Relaxed point defects in Sc4C3 (I-43d)

Each is one defect in a periodic cell, named by the atoms that it adds and removes. Nearby atoms may have rearranged, and its site needn't be the most stable one. Unless it was free, the lattice is the bulk crystal's, which may come from another functional.

Sc in place of one C atom (C23Sc33, charge -2, atomic moments summing to 0.7 μB), relaxed in r2SCAN+rVV10:
56
Lattice="-7.1827 -7.1827 0 -7.1827 0 -7.1827 0 -7.1827 -7.1827" pbc="T T T"
Sc -14.219 -14.159 -14.14
Sc -12.319 -13.578 -12.878
Sc -9.381 -8.686 -12.915
C -9.786 -10.789 -12.479
Sc -11.988 -11.673 -11.873
C -7.073 -5.403 -11.719
Sc -7.531 -10.473 -11.174
Sc -6.879 -7.622 -11.056
C -12.538 -9.701 -10.786
C -9.012 -8.077 -10.743
Sc -11.202 -7.571 -10.489
Sc -3.969 -7.548 -10.377
Sc -10.29 -10.305 -10.253
C -10.756 -12.485 -9.793
Sc -8.629 -12.936 -9.365
Sc -8.651 -5.779 -9.346
Sc -5.783 -5.097 -9.329
C -7.989 -10.788 -8.986
C -8.069 -3.649 -9.019
C -6.268 -7.229 -8.93
Sc -12.937 -9.366 -8.612
Sc -5.736 -9.409 -8.619
Sc -8.552 -8.63 -8.563
C -10.726 -9.076 -8.121
C -3.598 -9.017 -8.043
Sc -11.099 -6.925 -7.77
Sc -3.964 -6.839 -7.577
Sc -10.41 -11.216 -7.506
Sc -10.411 -4.055 -7.446
C -8.948 -6.3 -7.213
C -1.867 -6.186 -7.201
C -5.402 -4.517 -7.171
C -5.353 -11.626 -7.12
Sc -7.513 -11.201 -6.783
Sc -6.826 -6.813 -6.797
Sc -7.58 -4.007 -6.838
C -7.307 -1.89 -6.403
C -7.188 -8.991 -6.295
Sc -5.052 -9.248 -5.831
Sc -5.076 -2.182 -5.83
Sc -9.34 -8.664 -5.75
C -4.467 -7.155 -5.421
C -2.639 -3.641 -5.35
Sc -9.343 -5.792 -5.036
Sc -2.135 -5.79 -5.021
Sc -5.015 -5.025 -5.009
C -7.16 -5.417 -4.492
Sc -7.549 -10.433 -3.963
Sc -6.848 -7.583 -3.953
C -8.998 -8.129 -3.599
C -5.391 -2.613 -3.629
Sc -3.261 -3.248 -3.227
C -3.637 -5.411 -2.686
Sc -5.779 -5.069 -2.09
C -6.353 -7.195 -1.851
Sc -1.464 -1.529 -1.452

One C vacancy (C47Sc64, charge +2), relaxed in r2SCAN+rVV10:
111
Lattice="7.1827 7.1827 -7.1827 7.1827 7.1827 7.1827 7.1827 -7.1827 -7.1827" pbc="T T T"
C 14.404 1.767 -11.688
C 12.558 -0.91 -10.768
C 10.775 1.799 -9.87
Sc 12.932 1.428 -9.335
Sc 15.8 2.138 -9.347
C 13.475 3.59 -8.979
Sc 8.617 5.044 -8.611
Sc 15.797 5.011 -8.623
C 10.766 -1.809 -8.067
C 17.957 5.383 -8.087
C 10.769 5.415 -7.977
Sc 10.415 0.359 -7.549
Sc 11.15 3.216 -7.546
C 12.569 0.901 -7.186
C 8.981 2.721 -7.162
C 16.179 2.669 -7.191
C 8.995 -4.604 -7.147
Sc 7.504 -6.779 -6.843
Sc 6.831 -3.95 -6.818
Sc 7.539 0.369 -6.826
Sc 14.725 0.361 -6.821
Sc 14.017 3.218 -6.825
C 7.191 -1.794 -6.3
C 7.222 5.415 -6.27
C 14.385 5.383 -6.287
Sc 9.35 -2.128 -5.757
Sc 9.343 4.938 -5.796
Sc 12.255 5.728 -5.787
Sc 12.21 -1.431 -5.746
Sc 16.537 5.026 -5.749
Sc 19.388 5.751 -5.749
C 9.9 0 -5.387
C 11.682 3.587 -5.393
C 17.078 7.182 -5.387
Sc 9.343 -4.939 -4.979
Sc 5.033 1.434 -5.024
Sc 12.209 1.43 -5.029
Sc 9.349 2.128 -5.018
Sc 12.254 8.636 -4.988
Sc 19.388 8.614 -5.026
C 7.19 1.793 -4.476
C 14.374 1.793 -4.498
C 14.384 8.981 -4.487
Sc 6.816 -3.238 -3.953
Sc 6.83 3.949 -3.957
Sc 14.011 3.946 -3.963
Sc 14.734 6.817 -3.953
Sc 7.539 -0.37 -3.95
Sc 7.503 6.779 -3.933
C 8.981 -2.722 -3.613
C 5.39 -0.92 -3.589
C 12.569 -0.903 -3.589
C 16.171 4.49 -3.594
C 8.995 4.6 -3.628
C 12.542 6.291 -3.615
Sc 11.137 3.963 -3.253
Sc 3.961 -3.236 -3.242
Sc 10.415 -0.36 -3.225
Sc 3.958 3.951 -3.219
Sc 17.589 6.823 -3.228
Sc 10.419 6.774 -3.14
C 10.769 8.949 -2.8
C 3.599 1.78 -2.652
C 10.766 1.808 -2.707
Sc 12.926 1.442 -2.167
Sc 15.789 2.16 -2.165
Sc 12.929 8.618 -2.157
Sc 15.797 9.354 -2.152
Sc 5.761 1.437 -2.148
Sc 8.609 2.146 -2.146
C 8.072 -0.006 -1.791
C 6.322 3.591 -1.796
C 13.505 3.591 -1.796
C 8.077 7.175 -1.791
C 15.255 7.188 -1.802
C 13.475 10.775 -1.795
Sc 5.746 -1.436 -1.436
Sc 12.931 -1.429 -1.44
Sc 8.606 5.022 -1.428
Sc 15.792 5.036 -1.447
Sc 5.743 5.739 -1.425
Sc 12.944 5.745 -1.445
C 10.781 5.402 -0.94
Sc 3.237 0.407 -0.452
Sc 10.407 0.36 -0.364
Sc 11.141 3.231 -0.374
Sc 11.144 10.418 -0.35
Sc 3.954 3.219 -0.34
Sc 10.41 7.55 -0.336
C 5.359 0.889 0.022
C 12.559 0.908 -0.008
C 8.988 2.691 0.002
C 12.573 8.101 -0.003
Sc 7.551 0.365 0.361
Sc 6.828 3.236 0.371
Sc 13.998 10.42 0.361
C 7.192 5.389 0.905
Sc 9.343 5.024 1.434
Sc 12.216 5.747 1.431
C 4.499 3.595 1.8
C 11.69 3.586 1.79
C 9.899 7.182 1.795
C 11.69 10.779 1.799
Sc 9.354 2.156 2.157
Sc 9.343 9.34 2.156
Sc 6.834 3.964 3.233
Sc 7.542 6.82 3.228
C 8.996 4.511 3.599
Sc 10.41 6.814 3.927
Sc 3.967 3.966 3.953
C 8.077 7.189 5.38

One C vacancy (C47Sc64, charge +3, atomic moments summing to 0.6 μB), relaxed in r2SCAN+rVV10:
111
Lattice="7.1827 7.1827 -7.1827 7.1827 7.1827 7.1827 7.1827 -7.1827 -7.1827" pbc="T T T"
C 14.405 1.766 -11.689
C 12.557 -0.91 -10.766
C 10.775 1.8 -9.878
Sc 12.934 1.427 -9.335
Sc 15.801 2.14 -9.348
C 13.469 3.59 -8.979
Sc 8.618 5.042 -8.608
Sc 15.794 5.011 -8.619
C 10.764 -1.808 -8.06
C 17.957 5.382 -8.077
C 10.77 5.416 -7.959
Sc 10.412 0.362 -7.549
Sc 11.152 3.215 -7.545
C 12.568 0.901 -7.185
C 8.981 2.72 -7.162
C 16.179 2.671 -7.19
C 8.996 -4.617 -7.15
Sc 7.505 -6.776 -6.84
Sc 6.83 -3.952 -6.817
Sc 7.542 0.369 -6.824
Sc 14.014 3.218 -6.824
C 7.191 -1.795 -6.306
C 7.222 5.416 -6.267
C 14.384 5.384 -6.296
Sc 9.351 -2.128 -5.757
Sc 9.346 4.945 -5.795
Sc 16.537 5.025 -5.752
Sc 12.251 5.73 -5.792
Sc 19.385 5.752 -5.751
Sc 12.208 -1.429 -5.747
C 9.893 0 -5.386
C 11.695 3.586 -5.391
C 17.069 7.183 -5.387
Sc 9.346 -4.945 -4.978
Sc 5.032 1.434 -5.019
Sc 12.208 1.429 -5.026
Sc 9.351 2.128 -5.016
Sc 12.25 8.634 -4.982
Sc 19.385 8.613 -5.023
Sc 16.536 9.34 -5.021
C 7.191 1.795 -4.467
C 14.375 1.792 -4.49
C 14.383 8.981 -4.477
Sc 6.816 -3.238 -3.955
Sc 14.006 3.945 -3.964
Sc 6.83 3.952 -3.956
Sc 14.736 6.815 -3.955
Sc 7.542 -0.37 -3.95
Sc 7.504 6.776 -3.935
C 8.981 -2.721 -3.611
C 5.39 -0.919 -3.587
C 12.568 -0.901 -3.587
C 16.169 4.489 -3.594
C 8.996 4.617 -3.624
C 12.538 6.295 -3.615
Sc 3.966 -3.235 -3.242
Sc 10.411 -0.362 -3.224
Sc 3.961 3.955 -3.219
Sc 11.138 3.962 -3.249
Sc 17.585 6.822 -3.226
Sc 10.411 6.771 -3.144
C 10.769 8.948 -2.814
C 3.599 1.782 -2.665
C 10.765 1.808 -2.713
Sc 12.925 1.441 -2.169
Sc 15.787 2.16 -2.169
Sc 12.93 8.616 -2.157
Sc 15.795 9.354 -2.154
Sc 5.762 1.437 -2.149
Sc 8.607 2.147 -2.147
C 8.077 -0.005 -1.789
C 6.314 3.592 -1.795
C 13.496 3.591 -1.795
C 8.079 7.179 -1.79
C 15.26 7.187 -1.802
C 13.468 10.774 -1.794
Sc 5.747 -1.434 -1.434
Sc 12.932 -1.428 -1.437
Sc 8.603 5.023 -1.422
Sc 15.79 5.036 -1.444
Sc 5.743 5.742 -1.422
Sc 12.944 5.745 -1.441
C 10.78 5.401 -0.926
Sc 3.227 0.411 -0.447
Sc 10.403 0.361 -0.365
Sc 11.143 3.228 -0.373
Sc 3.956 3.22 -0.342
Sc 10.407 7.55 -0.336
Sc 11.149 10.417 -0.349
C 5.355 0.887 0.024
C 12.558 0.908 -0.008
C 8.986 2.692 0.004
C 12.572 8.101 -0.003
Sc 7.552 0.367 0.363
Sc 6.823 3.237 0.374
Sc 7.545 7.546 0.364
Sc 13.998 10.42 0.365
C 7.193 5.391 0.9
Sc 9.346 5.023 1.432
Sc 12.214 5.748 1.429
C 4.512 3.596 1.8
C 11.697 3.586 1.791
C 9.892 7.182 1.796
C 11.698 10.779 1.8
Sc 9.346 9.342 2.16
Sc 6.831 3.964 3.234
Sc 7.545 6.819 3.228
C 8.997 4.51 3.6
Sc 10.406 6.815 3.929
Sc 3.969 3.966 3.954
C 8.087 7.186 5.382
